Relaxed structures: amorphous Fe55B20Co13Ni12

A learned potential made each cell by melting and quenching, and DFT then relaxed it at 0 K.

A cell of the glass, with its volume free (B19Co13Fe54Ni12), relaxed in r2SCAN:
98
Lattice="10.059 0 0 0 10.059 0 0 0 10.059" pbc="T T T"
Fe 3.088 7.102 0.11
Fe 3.391 0.571 0.157
Fe 6.895 9.162 0.235
Ni 5.581 7.008 0.347
Co 9.303 2.723 0.552
Fe 8.329 7.229 0.58
Fe 0.671 7.508 0.593
Co 9.369 9.798 0.585
Co 6.302 3.251 0.727
Fe 1.318 1.242 1.067
Ni 5.451 0.993 1.311
Fe 1.483 3.658 1.268
B 1.755 5.728 1.291
Fe 4.473 8.878 1.372
B 2.337 9.236 1.368
Fe 7.808 1.201 1.594
Fe 3.973 5.215 1.617
Fe 9.514 5.258 1.639
Fe 3.816 2.753 1.718
B 6.636 7.815 1.942
B 3.394 0.686 2.14
Fe 6.518 5.639 2.096
B 0.723 9.035 2.185
B 4.942 7.078 2.332
Fe 7.866 3.677 2.372
B 5.393 3.96 2.546
Fe 2.627 7.34 2.453
B 8.174 6.778 2.637
Fe 8.535 8.799 2.575
Ni 9.874 0.82 2.877
Co 0.244 7.034 2.898
Ni 6.267 9.566 3.068
Fe 6.192 2.213 3.219
Fe 2.228 2.17 3.329
Fe 0.096 3.307 3.26
Ni 2.079 4.971 3.281
Co 2.245 9.725 3.414
B 7.918 0.541 3.544
Fe 4.329 8.454 3.918
Fe 4.409 0.927 4.017
Co 8.471 5.287 3.983
Co 4.28 6.02 3.986
Fe 6.562 7.206 4.026
Fe 3.966 3.628 4.329
Ni 6.268 4.504 4.292
B 8.775 7.289 4.329
Fe 0.229 8.916 4.425
Fe 8.279 2.275 4.569
B 6.652 0.817 4.762
Fe 0.839 1.177 4.931
Co 0.495 5.884 4.948
Fe 2.192 7.57 4.882
Fe 7.922 9.107 5.05
B 9.567 4.049 5.17
Co 5.624 2.448 5.635
Fe 1.558 3.522 5.55
Ni 3.075 1.778 5.847
Fe 2.826 5.524 5.869
Ni 3.444 9.53 5.854
Ni 4.703 7.332 6.016
Fe 7.528 6.575 6.105
Fe 5.844 9.382 6.07
Fe 7.678 4.044 6.171
Co 9.708 7.66 6.349
Fe 5.395 5.095 6.448
Fe 9.451 0.154 6.512
Fe 9.566 2.577 6.618
Co 7.363 1.273 6.807
B 2.951 7.747 6.814
B 1.181 1.525 6.906
Co 0.099 4.988 7.014
Fe 1.458 9.308 7.035
Fe 3.73 3.589 7.277
Fe 4.907 1.097 7.505
Fe 7.803 8.813 7.54
B 1.98 4.9 7.788
B 7.008 5.223 7.881
Co 6.289 3.277 7.954
Ni 3.711 6.228 7.968
Fe 1.395 7.012 8.01
Fe 6.146 7.204 8.146
Fe 2.605 1.162 8.201
Fe 8.744 6.374 8.236
Fe 4.029 8.786 8.332
B 6.119 9.57 8.257
Fe 1.153 3.097 8.449
Fe 8.601 3.529 8.508
Fe 9.962 1.038 8.736
Ni 9.684 8.556 8.667
Fe 7.2 1.34 9.236
Fe 5.255 4.97 9.249
Fe 4.626 2.449 9.41
Ni 1.728 9.234 9.432
B 5.223 0.262 9.494
Fe 0.472 5.272 9.549
Fe 2.901 4.547 9.631
B 2.587 2.492 9.92
Fe 7.599 5.046 9.979

A cell of the glass, with its volume free (B21Co13Fe56Ni12), relaxed in r2SCAN:
102
Lattice="10.1813 0 0 0 10.1813 0 0 0 10.1813" pbc="T T T"
Fe 9.034 0.386 0.232
Fe 6.104 2.621 0.296
Fe 3.59 5.685 0.296
B 1.657 6.156 0.322
B 3.406 9.159 0.403
Ni 4.805 0.467 0.466
Co 8.366 6.716 0.539
Fe 1.394 4.064 0.594
B 5.451 4.667 0.658
Ni 1.342 9.782 0.792
Ni 2.591 1.687 1.044
Fe 7.443 4.726 1.084
Fe 0.205 2.136 1.548
Fe 3.892 3.637 1.481
B 6.839 7.446 1.569
Fe 2.646 7.597 1.558
Fe 5.039 8.507 1.62
Fe 0.287 6.765 1.749
Fe 7.876 2.214 1.81
Fe 6.825 10.18 1.84
Co 9.528 4.348 1.853
Ni 5.324 6.082 2.081
Co 8.618 8.362 2.329
B 1.339 0.702 2.533
Fe 4.865 1.703 2.552
Fe 3.23 9.991 2.553
Fe 9.348 0.382 2.737
Ni 6.026 3.8 2.779
Fe 2.924 5.418 2.846
Fe 7.785 6.031 3.048
Fe 1.984 2.857 3.121
B 7.92 3.85 3.209
B 1.632 7.039 3.297
Co 0.951 8.936 3.266
Co 0.683 5.171 3.494
Co 6.392 7.921 3.542
Ni 9.44 2.67 3.721
Fe 3.823 7.574 3.713
B 7.605 9.682 3.776
Fe 6.984 1.611 3.974
Co 4.033 3.613 4.108
Fe 5.285 9.849 4.074
Fe 9.684 7.091 4.295
B 9.216 9.075 4.251
Fe 5.31 5.552 4.405
Fe 1.102 1.117 4.581
B 2.204 4.456 4.607
Fe 3.656 1.429 4.735
B 0.698 3.563 4.798
Fe 8.956 4.818 4.802
Fe 2.818 9.393 4.932
Fe 8.826 0.658 5.256
Fe 6.931 3.697 5.314
Ni 7.111 6.539 5.35
Fe 1.78 7.244 5.287
Co 7.068 9.067 5.696
Ni 0.331 9.097 5.813
Fe 3.398 5.56 5.859
Fe 4.939 7.706 5.905
Fe 9.577 2.775 6.17
Fe 2.173 3.309 6.305
Fe 0.667 5.264 6.333
Fe 4.783 2.972 6.387
Fe 6.876 1.228 6.535
Ni 4.73 10.109 6.459
B 0.257 0.755 6.56
Fe 8.87 6.705 6.682
Ni 2.443 0.902 6.786
B 8.508 4.555 6.851
Fe 5.845 5.207 7.109
B 2.223 6.732 7.207
Fe 2.773 8.725 7.208
B 3.665 4.406 7.432
B 0.918 2.018 7.567
Ni 0.485 7.514 7.745
Fe 6.695 7.519 7.694
Fe 8.625 9.259 7.699
B 6.428 9.649 7.673
Fe 7.161 3.156 7.888
Fe 9.026 1.445 8.056
Fe 4.142 6.597 8.137
Co 0.042 3.814 8.223
Fe 4.998 1.431 8.285
Co 0.731 9.88 8.325
Fe 2.069 5.223 8.496
Fe 2.588 2.844 8.645
Co 7.976 5.412 8.596
B 8.597 7.343 8.736
Fe 4.852 8.921 8.792
Fe 4.645 3.964 9.046
Fe 2.859 0.371 9.112
Co 7.036 0.807 9.239
Fe 2.241 7.812 9.339
B 6.542 4.444 9.428
Fe 10.106 5.8 9.524
Co 0.745 1.752 9.581
Fe 8.735 3.09 9.911
Ni 5.958 6.508 9.913
Fe 7.247 8.735 9.935
B 4.07 2.222 10.022
Fe 9.907 8.408 9.972
B 4.172 7.563 10.14

A cell of the glass, with its volume free (B19Co13Fe54Ni12), relaxed in r2SCAN:
98
Lattice="10.0605 0 0 0 10.0605 0 0 0 10.0605" pbc="T T T"
Ni 4.45 8.691 0.05
Fe 0.322 3.428 0.156
B 6.52 8.504 0.196
Fe 5.422 2.896 0.504
Fe 1.784 5.348 0.654
Fe 0.529 9.524 0.668
Ni 8.996 5.506 0.825
B 2.659 9.627 0.909
Fe 4.187 0.923 0.963
Co 2.867 3.216 1.034
Fe 6.546 5.006 1.085
Fe 2.169 7.691 1.165
Ni 7.277 1.669 1.271
Fe 4.31 6.483 1.295
Fe 9.703 1.513 1.427
Ni 9.401 7.739 1.44
B 4.586 4.369 1.759
Fe 7.008 7.38 1.937
Fe 6.117 9.69 1.914
Fe 8.728 3.508 2.238
B 5.612 1.609 2.37
Fe 2.068 0.982 2.5
Fe 8.488 9.722 2.456
B 3.078 9.202 2.595
Fe 1.212 3.431 2.731
Fe 0.445 6.137 2.756
Co 2.995 5.047 2.871
Fe 3.95 2.7 3.023
Fe 6.267 3.475 3.12
Fe 0.747 9.065 3.072
Fe 7.91 5.468 3.305
Fe 5.407 5.694 3.289
Fe 4.8 8.085 3.323
Ni 2.493 7.322 3.437
Co 4.493 0.45 3.653
Fe 7.208 1.394 3.81
Co 9.827 1.585 3.808
Ni 8.788 7.732 3.798
B 9.858 4.521 3.887
Fe 6.746 9.102 4.189
Ni 2.166 1.874 4.689
B 0.913 0.214 4.784
B 0.643 3.238 4.77
Fe 8.305 3.515 4.823
B 6.538 4.76 4.846
Fe 1.737 5.244 4.845
Fe 2.799 9.342 4.782
Fe 4.259 3.936 5.033
Fe 4.062 6.539 5.091
Fe 8.917 9.765 5.095
Fe 6.737 6.955 5.155
Fe 0.832 7.794 5.213
Fe 9.335 6.031 5.26
B 8.183 1.656 5.715
Fe 4.187 1.42 5.866
Fe 4.973 8.875 5.938
Co 6.433 0.671 6.128
Fe 6.329 3.055 6.121
B 7.149 8.802 6.229
Fe 0.143 1.741 6.274
B 5.57 5.178 6.257
Fe 2.188 3.486 6.413
Ni 9.98 4.197 6.4
Co 1.18 9.716 6.707
Fe 2.834 7.672 6.753
Fe 7.659 5.348 6.924
Fe 8.832 7.784 6.869
B 3.254 9.741 6.955
Co 3.647 5.194 7.176
Ni 5.314 6.863 7.318
Fe 8.357 0.184 7.403
Fe 1.369 5.89 7.364
B 0.869 7.865 7.431
Fe 8.367 2.873 7.512
Fe 2.281 1.473 7.717
Ni 4.381 2.969 7.681
B 0.572 3.033 7.956
B 4.233 8.523 8.036
Fe 6.366 8.97 8.18
Fe 6.073 4.435 8.386
Co 4.438 0.564 8.455
Fe 9.535 5.05 8.572
Ni 9.926 9.108 8.601
Fe 6.618 1.674 8.652
Ni 2.239 3.799 8.783
Co 9.773 1.442 8.95
Fe 2.307 9.109 8.876
Co 3.249 6.777 9.057
B 7.624 5.411 9.304
Fe 8.18 7.401 9.337
B 3.649 2.355 9.382
Fe 0.603 7.045 9.423
Co 5.918 6.689 9.564
Co 4.195 4.741 9.734
Co 7.999 3.416 9.843
B 5.942 0.135 9.965
Fe 1.932 1.331 10.037
Fe 8.095 9.877 10.021

A cell of the glass, with its volume free (B21Co13Fe56Ni12), relaxed in r2SCAN:
102
Lattice="10.1619 0 0 0 10.1619 0 0 0 10.1619" pbc="T T T"
Fe 8.294 8.675 0.089
Fe 1.251 2.159 0.216
B 3.414 2.459 0.535
B 0.239 8.863 0.541
B 8.528 5.02 0.667
Fe 9.589 6.784 0.708
B 1.528 10.147 0.668
Fe 0.706 4.699 0.856
Fe 3.545 9.099 0.901
B 5.414 6.892 0.979
Ni 1.721 7.464 0.952
Fe 5.241 0.688 1.07
Fe 3.233 5.39 1.094
Ni 9.177 3.126 1.215
B 7.256 10.103 1.153
Ni 9.354 0.51 1.263
Co 6.81 4.45 1.502
Fe 7.079 2.142 1.551
Fe 4.694 3.274 1.926
Co 2.337 3.465 1.921
Fe 3.027 1.045 1.958
Ni 5.94 8.741 2.048
Fe 7.285 6.863 2.17
Fe 3.713 7.293 2.437
Fe 9.144 8.438 2.518
Fe 0.862 1.633 2.649
Fe 8.96 5.299 2.696
Fe 1.359 9.279 2.662
Ni 5.149 5.47 2.873
Fe 1.038 6.477 2.855
Co 7.54 0.303 3.072
Ni 0.568 3.939 3.317
B 9.603 0.197 3.353
Fe 8.831 2.286 3.448
Fe 5.319 1.567 3.511
Fe 4.013 9.42 3.483
Fe 6.621 3.599 3.738
B 7.322 8.535 3.68
Ni 2.792 4.905 3.807
B 7.05 5.56 3.829
B 2.357 0.562 3.852
B 4.536 3.819 4.016
Fe 2.938 2.455 4.134
Fe 5.711 7.378 4.225
Fe 8.416 6.946 4.531
Ni 2.717 7.178 4.517
Ni 0.391 8.201 4.616
Fe 6.039 9.746 4.843
Co 8.68 4.403 4.872
Fe 0.596 0.885 5.02
Fe 0.49 5.792 5.047
Fe 8.645 9.576 5.115
Co 7.323 1.71 5.235
Ni 2.306 9.315 5.201
Fe 4.547 5.569 5.365
Fe 4.095 0.776 5.544
B 9.112 2.508 5.47
Fe 0.824 3.198 5.541
Co 5.382 2.967 5.704
B 2.424 5.636 5.794
Ni 6.771 5.494 5.913
B 2.375 1.752 6.124
Fe 4.295 8.119 6.066
Fe 3.164 3.767 6.309
Fe 7.07 7.991 6.291
B 9.419 7.963 6.312
B 7.179 0.106 6.461
Co 8.959 6.104 6.826
Fe 1.594 7.419 6.828
Co 0.426 9.544 6.889
Fe 9.018 1.218 7.014
Fe 8.05 3.71 7.049
Fe 1.06 4.798 7.265
Fe 2.749 9.97 7.352
Fe 5.41 9.702 7.466
Fe 6.504 1.817 7.56
Fe 4.069 1.958 7.644
Fe 3.491 5.976 7.648
Fe 5.406 4.265 7.696
Co 1.423 2.194 7.829
Fe 8.218 9.282 7.914
B 7.262 5.567 8.02
Co 5.637 6.975 8.01
B 3.861 8.226 8.159
B 7.792 7.262 8.369
Fe 9.99 7.716 8.568
Fe 9.363 2.602 8.941
Fe 9.316 5.223 8.939
Fe 0.137 0.236 9.091
B 5.323 0.731 9.098
B 0.878 3.893 9.091
Co 1.953 8.724 9.116
Fe 2.989 3.852 9.174
Fe 1.586 6.058 9.213
Fe 7.322 3.83 9.432
Fe 3.142 0.819 9.534
Fe 7.468 0.929 9.541
Fe 5.265 2.652 9.748
Fe 5.84 8.798 9.711
Ni 5.152 5.126 9.89
Co 3.841 7.172 9.85
Co 7.141 6.387 10.014
